Relaxed crystal structures

K2NaInP2 (Ibam), relaxed in PBE:
{"group": "Ibam", "cell": {"a": 6.68, "b": 15.083, "c": 6.69}, "sites": [["K", "8j", 0.2414, 0.1771, 0], ["Na", "4a", 0, 0, 0.25], ["In", "4b", 0.5, 0, 0.25], ["P", "8j", 0.2154, 0.4009, 0]]}

K2NiP2 (Cmcm), relaxed in PBE:
{"group": "Cmcm", "cell": {"a": 10.241, "b": 9.341, "c": 5.476}, "sites": [["K", "8g", 0.2049, 0.6146, 0.25], ["Ni", "4c", 0, 0.9688, 0.25], ["P", "8f", 0, 0.1933, 0.0471]]}

K2ZrP2 (Ibam), relaxed in PBE:
{"group": "Ibam", "cell": {"a": 7.359, "b": 13.056, "c": 6.789}, "sites": [["K", "8j", 0.1348, 0.3466, 0], ["Zr", "4a", 0, 0, 0.25], ["P", "8j", 0.1886, 0.0978, 0]]}

K2SnP2 (Ibam), relaxed in PBE:
{"group": "Ibam", "cell": {"a": 7.253, "b": 13.114, "c": 6.796}, "sites": [["K", "8j", 0.1497, 0.354, 0], ["Sn", "4a", 0, 0, 0.25], ["P", "8j", 0.1879, 0.103, 0]]}

K4WZnP4 (I222), relaxed in PBE:
{"group": "I222", "cell": {"a": 7.232, "b": 13.159, "c": 5.984}, "sites": [["K", "8k", 0.1566, 0.3516, 0.2361], ["W", "2a", 0, 0, 0], ["Zn", "2c", 0, 0, 0.5], ["P", "8k", 0.1833, 0.0999, 0.2331]]}
